Relaxed structures: 4H SiC(10-10) on Fd-3m MgRh2O4(111)

2 cells of SiC(10-10) on 2 of MgRh2O4(111), with [1-210] along [1-10]; the film is strained by +3.8% and −1.9% in the plane and +0.2% along its normal. The learned potential PET-MAD placed the film on the substrate, for up to three pairs of terminations. DFT then relaxed up to 6 Å on each side of the interface, with the rest of the substrate held and the rest of the film rigid, and the same atoms of each slab alone.

The interface (56 C, 20 Mg, 80 O, 40 Rh and 56 Si atoms), relaxed in r2SCAN+rVV10:
252
Lattice="-3.0145 5.2213 0 -9.0435 -5.2213 0 0 0 56" pbc="T T F"
Rh -9.069 1.723 6.644
Mg -6.007 0.012 7.689
Mg -0.046 -0.027 7.7
O -7.408 -4.278 7.924
O -6.039 -1.905 7.898
O -7.681 0.941 7.898
O -9.046 -1.744 8.111
O -4.447 0.912 8.111
O -1.597 0.927 8.106
O -3.009 3.373 8.11
O -6.027 3.478 8.128
Rh -7.544 -2.613 9.127
Rh -9.047 -0.006 9.124
Rh -3.012 0.007 9.139
Rh -7.536 2.609 9.122
Rh -4.514 2.606 9.141
Rh -1.516 2.603 9.138
O -9.008 -3.344 10.327
O -4.428 -0.971 10.322
O -10.413 -0.909 10.326
O -7.657 -0.939 10.298
O -9.051 1.735 10.251
O -3.011 1.739 10.272
O -6.07 1.869 10.322
O -4.632 4.286 10.341
Mg -6.025 0.002 11.007
Mg -3.017 5.219 10.995
Rh -9.043 -1.741 11.602
Rh -6.028 3.48 11.599
Mg -6.029 -3.481 12.224
Mg -3.015 1.74 12.224
O -10.436 -2.544 12.886
O -7.652 -2.544 12.886
O -4.407 -2.544 12.886
O -9.043 -0.133 12.886
O -3.015 -0.133 12.886
O -4.637 2.677 12.886
O -6.029 0 12.98
O 0 0 12.98
Rh -9.043 -3.481 14.07
Rh -10.551 -0.87 14.07
Rh -7.536 -0.87 14.07
Rh -4.522 -0.87 14.07
Rh -1.507 -0.87 14.07
Rh -6.029 1.74 14.07
O -9.043 -1.74 15.159
O -3.014 -1.74 15.159
O -7.651 -4.418 15.253
O -6.029 -1.607 15.253
O -7.421 0.804 15.253
O -4.637 0.804 15.253
O -1.392 0.804 15.253
O -3.014 3.614 15.253
Mg -6.029 -3.481 15.916
Mg -3.015 1.74 15.916
Rh -6.029 0 16.531
Rh 0 0 16.531
Mg -9.043 -1.74 17.146
Mg -3.014 -1.74 17.146
O -9.043 -3.614 17.809
O -10.666 -0.804 17.809
O -7.421 -0.804 17.809
O -4.637 -0.804 17.809
O -1.392 -0.804 17.809
O -6.029 1.607 17.809
O -6.029 -3.481 17.903
O -3.015 1.74 17.903
Rh -7.536 -4.351 18.992
Rh -6.029 -1.74 18.992
Rh -7.536 0.87 18.992
Rh -4.522 0.87 18.992
Rh -1.507 0.87 18.992
Rh -3.015 3.481 18.992
O -6.029 0 20.082
O 0 0 20.082
O -7.421 -2.677 20.176
O -4.637 -2.677 20.176
O -9.043 0.133 20.176
O -3.015 0.133 20.176
O -4.407 2.544 20.176
O -1.623 2.544 20.176
Mg -9.043 -1.74 20.838
Mg -3.014 -1.74 20.838
Rh -6.029 -3.481 21.454
Rh -3.015 1.74 21.454
Mg -6.029 0 22.069
Mg 0 0 22.069
O -7.421 -4.285 22.731
O -6.029 -1.873 22.731
O -7.652 0.937 22.731
O -4.407 0.937 22.731
O -1.623 0.937 22.731
O -3.015 3.348 22.731
O -9.043 -1.74 22.825
O -3.014 -1.74 22.825
Rh -7.536 -2.611 23.915
Rh -4.522 -2.611 23.915
Rh -9.043 0 23.915
Rh -3.015 0 23.915
Rh -4.522 2.611 23.915
Rh -1.507 2.611 23.915
O -6.029 -3.481 25.005
O -3.015 1.74 25.005
O -9.043 -3.348 25.099
O -10.436 -0.937 25.099
O -7.652 -0.937 25.099
O -4.407 -0.937 25.099
O -1.623 -0.937 25.099
O -6.029 1.874 25.099
Mg -6.031 -0.001 25.641
Mg -0.007 -0.004 25.866
Rh -2.961 -1.709 26.338
Rh -9.086 -1.764 26.424
Mg -6.089 -3.514 26.945
Mg -2.949 1.78 27.038
O -4.469 -2.578 27.565
O -2.722 -0.102 27.576
O -6.032 0 27.555
O -4.464 2.918 27.577
O -7.741 -2.637 27.728
O -9.171 -0.163 27.727
O -10.415 -2.53 27.84
O -8.965 -5.174 27.965
Rh -4.395 -0.795 28.584
Rh -5.902 1.816 28.584
Rh -7.476 -0.833 28.72
Rh -9.027 -3.484 29.042
Rh -10.547 -0.851 29.042
Rh -1.437 -0.827 29.001
O -4.358 0.967 29.488
O -3.022 -1.742 29.701
O -5.884 -1.407 29.696
O -7.179 0.834 29.695
Mg -5.615 -3.239 30.03
O -7.459 -4.304 30.117
O -8.956 -1.688 30.068
O -1.493 0.84 30.774
O -3.037 3.514 30.774
Mg -3.306 1.576 30.878
Rh -5.684 0.203 31.032
Si -8.756 -1.571 31.778
Si -7.297 -4.209 31.866
C -5.767 -3.326 32.06
C -7.215 -0.681 32.078
Si -1.245 0.97 32.469
Si -2.8 3.664 32.469
C -8.706 -3.259 32.582
C -10.192 -0.683 32.582
C -4.346 -0.665 32.626
C -5.767 1.797 32.626
Si -5.899 -1.698 32.802
Si -7.438 0.967 32.802
Si -2.903 -1.671 33.25
C -2.7 1.926 33.288
C -1.173 -0.673 33.351
Si -4.438 0.924 33.531
Si -8.143 -2.954 34.411
Si -9.648 -0.349 34.411
C -6.494 -2.006 34.535
C -8.003 0.606 34.535
C -3.447 -1.985 35.191
Si -0.637 -0.363 35.208
Si -2.139 2.251 35.2
C -8.008 -4.62 35.259
Si -5.131 -2.959 35.323
C -9.515 -2.01 35.265
Si -6.643 -0.351 35.33
C -4.96 0.622 35.321
Si -3.633 -0.37 36.148
C -1.957 0.617 36.129
Si -5.156 2.268 36.148
C -3.463 3.226 36.13
Si -7.412 -4.279 37.044
C -5.729 -3.305 37.042
Si -8.919 -1.669 37.044
C -7.236 -0.694 37.042
C -8.751 -3.311 37.942
Si -5.904 -1.666 37.941
C -10.258 -0.701 37.942
C -4.229 -0.694 37.945
Si -7.411 0.945 37.941
C -5.736 1.916 37.945
Si -1.386 0.947 37.95
Si -2.893 3.558 37.95
Si -2.895 -1.664 38.845
C -1.21 -0.69 38.85
Si -4.402 0.946 38.845
C -2.717 1.921 38.85
Si -8.166 -2.974 39.71
C -6.483 -1.999 39.708
Si -9.673 -0.363 39.71
C -7.99 0.611 39.708
C -7.997 -4.617 40.609
Si -5.15 -2.971 40.608
C -9.505 -2.006 40.609
C -3.476 -1.999 40.612
Si -6.657 -0.361 40.608
Si -0.632 -0.358 40.617
C -4.983 0.611 40.612
Si -2.14 2.252 40.617
Si -3.648 -0.359 41.511
C -1.964 0.615 41.516
Si -5.156 2.252 41.511
C -3.471 3.226 41.516
Si -7.412 -4.279 42.376
C -5.729 -3.305 42.374
Si -8.919 -1.669 42.376
C -7.236 -0.694 42.374
C -8.751 -3.311 43.275
Si -5.904 -1.666 43.274
C -10.258 -0.701 43.275
C -4.229 -0.694 43.278
Si -7.411 0.945 43.274
Si -1.386 0.947 43.283
C -5.736 1.916 43.278
Si -2.893 3.558 43.283
Si -2.895 -1.664 44.177
C -1.21 -0.69 44.182
Si -4.402 0.946 44.177
C -2.717 1.921 44.182
Si -8.199 -2.993 45.056
C -6.492 -2.005 45.056
Si -9.706 -0.382 45.056
C -7.999 0.606 45.056
C -7.999 -4.617 45.935
Si -5.159 -2.976 45.905
C -9.506 -2.006 45.935
Si -6.667 -0.365 45.905
C -3.496 -2.014 45.974
Si -0.632 -0.362 45.958
C -5.003 0.597 45.974
Si -2.139 2.249 45.958
Si -3.593 -0.33 46.791
C -1.974 0.604 46.827
Si -5.1 2.281 46.791
C -3.481 3.215 46.827
Si -7.505 -4.33 47.8
C -5.758 -3.321 47.757
Si -9.012 -1.719 47.8
C -7.265 -0.711 47.757
Si -5.854 -1.638 48.402
Si -7.362 0.973 48.402
C -8.823 -3.35 48.51
C -10.33 -0.74 48.51
C -4.298 -0.737 48.726
Si -1.351 0.965 48.718
C -5.805 1.873 48.726
Si -2.859 3.576 48.718
Si -2.772 -1.597 49.298
C -1.293 -0.741 49.348
Si -4.279 1.013 49.298
C -2.8 1.87 49.348

The strained slab of 4H SiC(10-10) alone (56 C and 56 Si atoms), relaxed in r2SCAN+rVV10:
112
Lattice="-3.0145 5.2213 0 -9.0435 -5.2213 0 0 0 30.72" pbc="T T F"
C -5.854 -3.373 6.624
C -7.362 -0.763 6.624
Si -7.342 -4.232 6.671
Si -8.849 -1.622 6.671
C -8.866 -3.372 7.263
Si -5.903 -1.661 7.258
C -10.373 -0.762 7.263
Si -7.41 0.95 7.258
C -4.307 -0.74 7.396
C -5.814 1.871 7.396
Si -1.423 0.926 7.535
Si -2.93 3.536 7.535
Si -3.014 -1.734 8.16
C -1.291 -0.738 8.24
Si -4.522 0.877 8.16
C -2.798 1.873 8.24
C -6.515 -2.015 9.13
C -8.023 0.596 9.129
Si -8.157 -2.964 9.153
Si -9.664 -0.353 9.153
C -8.042 -4.638 10.001
Si -5.178 -2.983 10.008
C -9.549 -2.027 10.001
C -3.502 -2.014 10.022
Si -6.686 -0.372 10.008
C -5.009 0.596 10.021
Si -0.668 -0.379 10.055
Si -2.175 2.232 10.055
Si -3.708 -0.392 10.904
C -2.002 0.591 10.922
Si -5.215 2.218 10.905
C -3.51 3.202 10.922
Si -7.44 -4.293 11.789
C -5.757 -3.319 11.787
Si -8.948 -1.683 11.789
C -7.264 -0.708 11.787
C -8.779 -3.325 12.688
Si -5.932 -1.68 12.687
C -10.287 -0.715 12.688
C -4.257 -0.708 12.691
Si -7.439 0.93 12.687
Si -1.414 0.933 12.696
C -5.765 1.902 12.691
Si -2.921 3.544 12.696
Si -2.923 -1.679 13.59
C -1.238 -0.704 13.595
Si -4.43 0.932 13.59
C -2.746 1.906 13.595
Si -8.194 -2.988 14.456
C -6.511 -2.014 14.454
Si -9.701 -0.377 14.456
C -8.018 0.597 14.454
C -8.026 -4.631 15.354
Si -5.178 -2.986 15.353
C -9.533 -2.02 15.354
C -3.504 -2.014 15.357
Si -6.686 -0.375 15.353
Si -0.661 -0.372 15.363
C -5.011 0.597 15.357
Si -2.168 2.238 15.363
Si -3.677 -0.373 16.257
C -1.992 0.601 16.262
Si -5.184 2.238 16.257
C -3.499 3.212 16.262
Si -7.44 -4.293 17.122
C -5.757 -3.319 17.12
Si -8.948 -1.683 17.122
C -7.264 -0.708 17.12
C -8.779 -3.325 18.021
Si -5.932 -1.68 18.02
C -10.287 -0.715 18.021
C -4.257 -0.708 18.024
Si -7.439 0.93 18.02
Si -1.414 0.933 18.029
C -5.765 1.902 18.024
Si -2.921 3.544 18.029
Si -2.923 -1.679 18.923
C -1.238 -0.704 18.928
Si -4.43 0.932 18.923
C -2.746 1.906 18.928
Si -8.227 -3.007 19.802
C -6.52 -2.019 19.802
Si -9.735 -0.396 19.802
C -8.028 0.592 19.802
C -8.027 -4.631 20.681
Si -5.188 -2.99 20.651
C -9.534 -2.021 20.681
C -3.524 -2.028 20.719
Si -6.695 -0.379 20.651
Si -0.66 -0.376 20.704
C -5.031 0.583 20.719
Si -2.167 2.235 20.704
Si -3.621 -0.344 21.536
Si -5.128 2.267 21.536
C -2.002 0.59 21.573
C -3.509 3.201 21.573
Si -7.533 -4.344 22.545
C -5.786 -3.335 22.503
Si -9.041 -1.733 22.545
C -7.294 -0.725 22.503
Si -5.882 -1.652 23.148
Si -7.39 0.959 23.148
C -8.851 -3.364 23.255
C -10.359 -0.754 23.255
C -4.326 -0.752 23.471
Si -1.38 0.951 23.464
C -5.833 1.859 23.471
Si -2.887 3.562 23.464
Si -2.8 -1.612 24.044
Si -4.307 0.999 24.044
C -1.321 -0.755 24.094
C -2.828 1.855 24.094
